Relaxed structures from a DFT study of SnH4 adsorbed on bare Cu(111)

They can include metastable forms and reference structures, such as a clean host or a free molecule. Learned potentials proposed many of the starting structures, and made any amorphous part.

A slab (Cu64H4Sn), relaxed in r2SCAN+rVV10 with the first 32 atoms held:
69
Lattice="10.07 0 0 -5.035 8.7209 0 0 0 23" pbc="T T F"
Cu 0 1.454 5
Cu 2.518 1.454 5
Cu 5.035 1.454 5
Cu 7.553 1.454 5
Cu -1.259 3.634 5
Cu 1.259 3.634 5
Cu 3.776 3.634 5
Cu 6.294 3.634 5
Cu -2.518 5.814 5
Cu 0 5.814 5
Cu 2.518 5.814 5
Cu 5.035 5.814 5
Cu -3.776 7.994 5
Cu -1.259 7.994 5
Cu 1.259 7.994 5
Cu 3.776 7.994 5
Cu 1.259 0.727 7.056
Cu 3.776 0.727 7.056
Cu 6.294 0.727 7.056
Cu 8.811 0.727 7.056
Cu 0 2.907 7.056
Cu 2.518 2.907 7.056
Cu 5.035 2.907 7.056
Cu 7.553 2.907 7.056
Cu -1.259 5.087 7.056
Cu 1.259 5.087 7.056
Cu 3.776 5.087 7.056
Cu 6.294 5.087 7.056
Cu -2.518 7.267 7.056
Cu 0 7.267 7.056
Cu 2.518 7.267 7.056
Cu 5.035 7.267 7.056
Cu 2.496 0.012 9.112
Cu 4.991 0.008 9.123
Cu 7.509 0.015 9.094
Cu 10.035 0.024 9.088
Cu 1.218 2.206 9.099
Cu 3.745 2.195 9.101
Cu 6.264 2.195 9.096
Cu 8.779 2.211 9.097
Cu -0.032 4.395 9.077
Cu 2.475 4.383 9.115
Cu 5.002 4.381 9.098
Cu 7.53 4.376 9.103
Cu 1.225 6.55 9.086
Cu -1.278 6.569 9.141
Cu 3.739 6.565 9.098
Cu 6.266 6.564 9.097
Cu -0.054 1.464 11.121
Cu 2.462 1.508 11.119
Cu 5.004 1.498 11.113
Cu 7.514 1.485 11.117
Cu 3.738 3.659 11.134
Cu 6.254 3.656 11.128
Cu -2.594 5.829 11.114
Cu 2.509 5.844 11.14
Cu 4.991 5.834 11.134
Cu -3.854 8.018 11.126
Cu 1.257 8.004 11.128
Cu 3.738 8.024 11.132
Cu -1.299 3.66 11.164
Cu 1.213 3.657 11.165
Cu -0.007 5.828 11.192
Cu -1.373 8.045 11.232
H -0.052 4.361 12.1
H -1.691 8.201 12.835
Sn 0.067 7.545 13.365
H 5.56 0.128 14.39
H -0.425 6.286 14.426

A slab (Cu64H4Sn), relaxed in r2SCAN+rVV10 with the first 32 atoms held:
69
Lattice="10.07 0 0 -5.035 8.7209 0 0 0 23" pbc="T T F"
Cu 0 1.454 5
Cu 2.518 1.454 5
Cu 5.035 1.454 5
Cu 7.553 1.454 5
Cu -1.259 3.634 5
Cu 1.259 3.634 5
Cu 3.776 3.634 5
Cu 6.294 3.634 5
Cu -2.518 5.814 5
Cu 0 5.814 5
Cu 2.518 5.814 5
Cu 5.035 5.814 5
Cu -3.776 7.994 5
Cu -1.259 7.994 5
Cu 1.259 7.994 5
Cu 3.776 7.994 5
Cu 1.259 0.727 7.056
Cu 3.776 0.727 7.056
Cu 6.294 0.727 7.056
Cu 8.811 0.727 7.056
Cu 0 2.907 7.056
Cu 2.518 2.907 7.056
Cu 5.035 2.907 7.056
Cu 7.553 2.907 7.056
Cu -1.259 5.087 7.056
Cu 1.259 5.087 7.056
Cu 3.776 5.087 7.056
Cu 6.294 5.087 7.056
Cu -2.518 7.267 7.056
Cu 0 7.267 7.056
Cu 2.518 7.267 7.056
Cu 5.035 7.267 7.056
Cu 2.5 0.007 9.12
Cu 5.005 0.015 9.086
Cu 7.505 0.028 9.115
Cu 10.033 0.019 9.084
Cu 1.221 2.206 9.1
Cu 3.742 2.2 9.095
Cu 6.267 2.199 9.087
Cu 8.783 2.208 9.086
Cu -0.049 4.389 9.13
Cu 2.477 4.38 9.1
Cu 5.02 4.372 9.12
Cu 7.525 4.391 9.125
Cu -1.299 6.549 9.127
Cu 1.22 6.551 9.088
Cu 3.742 6.563 9.085
Cu 6.261 6.559 9.098
Cu -0.022 1.458 11.118
Cu 2.478 1.484 11.139
Cu 4.979 1.487 11.101
Cu 1.234 3.648 11.146
Cu 3.73 3.653 11.14
Cu 2.504 5.83 11.119
Cu 4.952 5.836 11.129
Cu 3.731 8.02 11.117
Cu -3.837 8.055 11.128
Cu 7.503 1.456 11.151
Cu -1.291 3.59 11.188
Cu 6.235 3.628 11.17
Cu -2.667 5.9 11.169
Cu 0.023 5.863 11.196
Cu 1.232 8.036 11.152
Cu -1.283 8.05 11.169
H 7.528 2.866 12.115
H 0.022 7.316 12.113
H -2.964 6.066 12.746
Sn -1.294 5.1 13.216
H -1.594 5.241 14.907

A slab (Cu64H4Sn), relaxed in r2SCAN+rVV10 with the first 32 atoms held:
69
Lattice="10.07 0 0 -5.035 8.7209 0 0 0 23" pbc="T T F"
Cu 0 1.45 5
Cu 2.52 1.45 5
Cu 5.04 1.45 5
Cu 7.55 1.45 5
Cu -1.26 3.63 5
Cu 1.26 3.63 5
Cu 3.78 3.63 5
Cu 6.29 3.63 5
Cu -2.52 5.81 5
Cu 0 5.81 5
Cu 2.52 5.81 5
Cu 5.04 5.81 5
Cu -3.78 7.99 5
Cu -1.26 7.99 5
Cu 1.26 7.99 5
Cu 3.78 7.99 5
Cu 1.26 0.73 7.06
Cu 3.78 0.73 7.06
Cu 6.29 0.73 7.06
Cu 8.81 0.73 7.06
Cu 0 2.91 7.06
Cu 2.52 2.91 7.06
Cu 5.04 2.91 7.06
Cu 7.55 2.91 7.06
Cu -1.26 5.09 7.06
Cu 1.26 5.09 7.06
Cu 3.78 5.09 7.06
Cu 6.29 5.09 7.06
Cu -2.52 7.27 7.06
Cu 0 7.27 7.06
Cu 2.52 7.27 7.06
Cu 5.04 7.27 7.06
Cu 2.496 0.014 9.108
Cu 5.002 0.018 9.117
Cu 7.52 0.02 9.079
Cu 10.033 0.016 9.104
Cu 1.227 2.203 9.091
Cu 3.733 2.189 9.122
Cu 6.261 2.202 9.085
Cu 8.785 2.188 9.121
Cu -0.039 4.388 9.105
Cu 2.487 4.382 9.109
Cu 5.003 4.372 9.103
Cu 7.514 4.388 9.118
Cu -1.291 6.562 9.083
Cu 1.214 6.567 9.124
Cu 3.74 6.561 9.108
Cu 6.266 6.574 9.137
Cu 4.968 1.514 11.149
Cu 7.518 1.479 11.121
Cu -1.301 3.641 11.123
Cu 1.213 3.679 11.123
Cu 3.729 3.67 11.148
Cu 6.244 3.665 11.149
Cu 4.993 5.837 11.136
Cu 1.256 8.001 11.149
Cu -0.038 1.483 11.18
Cu 2.47 1.486 11.182
Cu -2.562 5.837 11.185
Cu -0.053 5.83 11.176
Cu 2.478 5.83 11.151
Cu -3.838 8.03 11.188
Cu -1.29 8.005 11.176
Cu 3.719 8.007 11.152
H 1.22 0.761 12.113
H -1.313 6.562 12.108
Sn 6.193 0.74 13.287
H 7.227 1.648 14.326
H 0.15 8.606 14.395

A slab (Cu64H4Sn), relaxed in r2SCAN+rVV10 with the first 32 atoms held:
69
Lattice="10.07 0 0 -5.035 8.7209 0 0 0 23" pbc="T T F"
Cu 0 1.454 5
Cu 2.518 1.454 5
Cu 5.035 1.454 5
Cu 7.553 1.454 5
Cu -1.259 3.634 5
Cu 1.259 3.634 5
Cu 3.776 3.634 5
Cu 6.294 3.634 5
Cu -2.518 5.814 5
Cu 0 5.814 5
Cu 2.518 5.814 5
Cu 5.035 5.814 5
Cu -3.776 7.994 5
Cu -1.259 7.994 5
Cu 1.259 7.994 5
Cu 3.776 7.994 5
Cu 1.259 0.727 7.056
Cu 3.776 0.727 7.056
Cu 6.294 0.727 7.056
Cu 8.811 0.727 7.056
Cu 0 2.907 7.056
Cu 2.518 2.907 7.056
Cu 5.035 2.907 7.056
Cu 7.553 2.907 7.056
Cu -1.259 5.087 7.056
Cu 1.259 5.087 7.056
Cu 3.776 5.087 7.056
Cu 6.294 5.087 7.056
Cu -2.518 7.267 7.056
Cu 0 7.267 7.056
Cu 2.518 7.267 7.056
Cu 5.035 7.267 7.056
Cu 2.476 0.017 9.109
Cu 5.004 0.024 9.106
Cu 7.531 0.021 9.118
Cu 10.041 0.023 9.072
Cu 1.217 2.212 9.132
Cu 3.749 2.195 9.102
Cu 6.26 2.196 9.075
Cu 8.786 2.192 9.11
Cu -0.04 4.377 9.1
Cu 2.485 4.376 9.086
Cu 5.01 4.378 9.095
Cu 7.522 4.371 9.091
Cu -1.273 6.548 9.12
Cu 1.228 6.563 9.091
Cu 3.729 6.561 9.119
Cu 6.26 6.566 9.107
Cu 2.498 1.486 11.131
Cu 7.474 1.474 11.121
Cu 3.739 3.652 11.125
Cu 6.222 3.654 11.126
Cu -2.554 5.846 11.123
Cu 4.991 5.821 11.117
Cu -1.299 8.023 11.132
Cu 1.217 8.03 11.125
Cu -0.031 1.472 11.191
Cu 4.993 1.478 11.174
Cu -1.288 3.667 11.157
Cu 1.221 3.655 11.186
Cu 2.483 5.844 11.169
Cu -0.036 5.85 11.185
Cu -3.816 8.018 11.173
Cu 3.744 8.011 11.169
H 10.033 0.007 12.102
H 1.241 5.119 12.085
Sn 7.461 2.943 13.286
H 8.054 1.704 14.328
H 6.877 4.124 14.398

A slab (Cu64H4Sn), relaxed in rev-vdW-DF2 with the first 32 atoms held:
69
Lattice="10.204 0 0 -5.102 8.8369 0 0 0 23.3059" pbc="T T F"
Cu 0 1.473 5.066
Cu 2.551 1.473 5.066
Cu 5.102 1.473 5.066
Cu 7.653 1.473 5.066
Cu -1.276 3.682 5.066
Cu 1.276 3.682 5.066
Cu 3.826 3.682 5.066
Cu 6.378 3.682 5.066
Cu -2.551 5.891 5.066
Cu 0 5.891 5.066
Cu 2.551 5.891 5.066
Cu 5.102 5.891 5.066
Cu -3.826 8.1 5.066
Cu -1.276 8.1 5.066
Cu 1.276 8.1 5.066
Cu 3.826 8.1 5.066
Cu 1.276 0.737 7.15
Cu 3.826 0.737 7.15
Cu 6.378 0.737 7.15
Cu 8.928 0.737 7.15
Cu 0 2.946 7.15
Cu 2.551 2.946 7.15
Cu 5.102 2.946 7.15
Cu 7.653 2.946 7.15
Cu -1.276 5.155 7.15
Cu 1.276 5.155 7.15
Cu 3.826 5.155 7.15
Cu 6.378 5.155 7.15
Cu -2.551 7.364 7.15
Cu 0 7.364 7.15
Cu 2.552 7.364 7.15
Cu 5.102 7.364 7.15
Cu 2.509 0.017 9.228
Cu 5.071 0.022 9.224
Cu 7.633 0.021 9.237
Cu 10.175 0.022 9.188
Cu 3.8 2.222 9.219
Cu 6.346 2.224 9.194
Cu 8.902 2.22 9.233
Cu -0.04 4.433 9.22
Cu 2.519 4.434 9.202
Cu 5.08 4.435 9.213
Cu 7.624 4.429 9.209
Cu -1.288 6.635 9.239
Cu 1.246 6.649 9.209
Cu 3.779 6.648 9.239
Cu 6.344 6.654 9.226
Cu 1.235 2.241 9.25
Cu -0.027 1.493 11.331
Cu 2.533 1.506 11.279
Cu 5.059 1.493 11.318
Cu 7.569 1.487 11.273
Cu -1.303 3.72 11.306
Cu 1.239 3.699 11.332
Cu 3.791 3.698 11.269
Cu 6.311 3.701 11.27
Cu -2.586 5.922 11.271
Cu -0.037 5.927 11.335
Cu 2.521 5.922 11.317
Cu 5.059 5.896 11.264
Cu -3.864 8.122 11.321
Cu -1.316 8.127 11.28
Cu 1.234 8.134 11.272
Cu 3.794 8.116 11.318
H 10.169 0.012 12.242
H 1.259 5.184 12.225
Sn 7.581 2.965 13.457
H 8.339 1.825 14.53
H 6.82 4.074 14.561

A slab (Cu64H4Sn), relaxed in vdW-DF2 with the first 32 atoms held:
69
Lattice="10.6168 0 0 -5.3084 9.1944 0 0 0 24.2489" pbc="T T F"
Cu 0 1.533 5.271
Cu 2.655 1.533 5.271
Cu 5.308 1.533 5.271
Cu 7.963 1.533 5.271
Cu -1.327 3.831 5.271
Cu 1.327 3.831 5.271
Cu 3.981 3.831 5.271
Cu 6.636 3.831 5.271
Cu -2.655 6.13 5.271
Cu 0 6.13 5.271
Cu 2.655 6.13 5.271
Cu 5.308 6.13 5.271
Cu -3.981 8.428 5.271
Cu -1.327 8.428 5.271
Cu 1.327 8.428 5.271
Cu 3.981 8.428 5.271
Cu 1.327 0.766 7.439
Cu 3.981 0.766 7.439
Cu 6.636 0.766 7.439
Cu 9.289 0.766 7.439
Cu 0 3.065 7.439
Cu 2.655 3.065 7.439
Cu 5.308 3.065 7.439
Cu 7.963 3.065 7.439
Cu -1.327 5.363 7.439
Cu 1.327 5.363 7.439
Cu 3.981 5.363 7.439
Cu 6.636 5.363 7.439
Cu -2.655 7.662 7.439
Cu 0 7.662 7.439
Cu 2.655 7.662 7.439
Cu 5.308 7.662 7.439
Cu 10.59 0.019 9.539
Cu 2.611 0.014 9.599
Cu 5.282 0.015 9.586
Cu 7.955 0.028 9.622
Cu 1.287 2.335 9.628
Cu 3.957 2.304 9.576
Cu 6.616 2.308 9.568
Cu 9.265 2.302 9.627
Cu -0.043 4.603 9.596
Cu 2.626 4.611 9.565
Cu 5.299 4.609 9.579
Cu 7.943 4.602 9.581
Cu -1.323 6.894 9.61
Cu 1.304 6.913 9.574
Cu 3.932 6.916 9.622
Cu 6.604 6.925 9.595
Cu 2.656 1.568 11.733
Cu 3.964 3.837 11.71
Cu 6.576 3.843 11.731
Cu 5.273 6.114 11.718
Cu -2.681 6.168 11.722
Cu -1.364 8.448 11.735
Cu 1.29 8.456 11.723
Cu 5.255 1.534 11.755
Cu 7.846 1.526 11.772
Cu 0.006 1.55 11.783
Cu 1.303 3.829 11.806
Cu -1.341 3.884 11.784
Cu -0.04 6.174 11.815
Cu 2.647 6.167 11.794
Cu -4.002 8.434 11.793
Cu 3.948 8.432 11.799
H 10.592 0.013 12.648
H 1.322 5.387 12.621
Sn 8.021 3.06 14.013
H 8.962 2.073 15.121
H 7.004 3.977 15.114

A slab (Cu64H4Sn), relaxed in RPBE with the first 32 atoms held:
69
Lattice="10.3882 0 0 -5.1941 8.9965 0 0 0 23.7268" pbc="T T F"
Cu 0 1.5 5.158
Cu 2.598 1.5 5.158
Cu 5.194 1.5 5.158
Cu 7.792 1.5 5.158
Cu -1.299 3.749 5.158
Cu 1.299 3.749 5.158
Cu 3.895 3.749 5.158
Cu 6.493 3.749 5.158
Cu -2.598 5.998 5.158
Cu 0 5.998 5.158
Cu 2.598 5.998 5.158
Cu 5.194 5.998 5.158
Cu -3.895 8.247 5.158
Cu -1.299 8.247 5.158
Cu 1.299 8.247 5.158
Cu 3.895 8.247 5.158
Cu 1.299 0.75 7.279
Cu 3.895 0.75 7.279
Cu 6.493 0.75 7.279
Cu 9.089 0.75 7.279
Cu 0 2.999 7.279
Cu 2.598 2.999 7.279
Cu 5.194 2.999 7.279
Cu 7.792 2.999 7.279
Cu -1.299 5.248 7.279
Cu 1.299 5.248 7.279
Cu 3.895 5.248 7.279
Cu 6.493 5.248 7.279
Cu -2.598 7.497 7.279
Cu 0 7.497 7.279
Cu 2.598 7.497 7.279
Cu 5.194 7.497 7.279
Cu 10.358 0.022 9.344
Cu 2.554 0.017 9.393
Cu 5.164 0.021 9.386
Cu 7.772 0.026 9.407
Cu 1.256 2.283 9.417
Cu 3.869 2.261 9.381
Cu 6.464 2.264 9.362
Cu 9.061 2.26 9.405
Cu -0.044 4.511 9.385
Cu 2.565 4.514 9.362
Cu 5.175 4.513 9.379
Cu 7.763 4.509 9.371
Cu -1.309 6.753 9.405
Cu 1.268 6.77 9.371
Cu 3.846 6.769 9.407
Cu 6.46 6.774 9.391
Cu -0.022 1.512 11.526
Cu 2.582 1.535 11.472
Cu 5.15 1.516 11.509
Cu 7.7 1.515 11.497
Cu -1.335 3.791 11.512
Cu 1.261 3.77 11.529
Cu 3.863 3.764 11.457
Cu 6.435 3.768 11.471
Cu -2.63 6.029 11.473
Cu -0.031 6.03 11.538
Cu 2.563 6.027 11.516
Cu 5.149 6 11.457
Cu -3.937 8.269 11.518
Cu -1.339 8.272 11.472
Cu 1.258 8.28 11.468
Cu 3.867 8.264 11.52
H 10.356 0.012 12.428
H 1.285 5.274 12.414
Sn 7.734 3.025 13.707
H 8.653 2.046 14.821
H 6.786 4.002 14.801
